Relaxed surfaces of Ti5Al2C3 (R-3m)

Miller indices refer to the conventional cell with roughly a = 3.1 Å, c = 48.6 Å. A slab's termination, or an adsorbate's site, needn't be the most stable one. Unless it was free, the lattice is the bulk crystal's, which may come from another functional.

A (0001) slab with Ti beyond the crystal's formula (Al2C3Ti6), relaxed in r2SCAN:
11
Lattice="3.0635 0 0 -1.5318 2.6531 0 0 0 30.8781" pbc="T T F"
Ti 0 0 7.471
C 1.532 0.884 8.582
Ti 0 1.769 9.752
Al 0 0 12.02
Ti 0 1.769 14.296
C 1.532 0.884 15.439
Ti 0 0 16.582
Al 0 1.769 18.858
Ti 0 0 21.126
C 1.532 0.884 22.297
Ti 0 1.769 23.407

A (0001) slab with CTi2 beyond the crystal's formula (Al2C4Ti7), relaxed in r2SCAN:
13
Lattice="3.0635 0 0 -1.5318 2.6531 0 0 0 33.1688" pbc="T T F"
Ti 0 0 7.364
C 0 1.769 8.475
Ti 1.532 0.884 9.648
Al 0 0 11.919
Ti 1.532 0.884 14.215
C 0 1.769 15.29
Ti 0 0 16.584
C 1.532 0.884 17.879
Ti 0 1.769 18.954
Al 0 0 21.25
Ti 0 1.769 23.521
C 1.532 0.884 24.694
Ti 0 0 25.805

A (0001) slab with Al2C2Ti3 beyond the crystal's formula (Al4C5Ti8), relaxed in r2SCAN:
17
Lattice="3.0635 0 0 -1.5318 2.6531 0 0 0 40.2074" pbc="T T F"
Al 0 0 7.409
Ti 1.532 0.884 9.645
C 0 1.769 10.738
Ti 0 0 12.018
C 1.532 0.884 13.319
Ti 0 1.769 14.391
Al 0 0 16.686
Ti 0 1.769 18.958
C 1.532 0.884 20.104
Ti 0 0 21.249
Al 0 1.769 23.522
Ti 0 0 25.816
C 1.532 0.884 26.888
Ti 0 1.769 28.19
C 0 0 29.47
Ti 1.532 0.884 30.563
Al 0 1.769 32.799
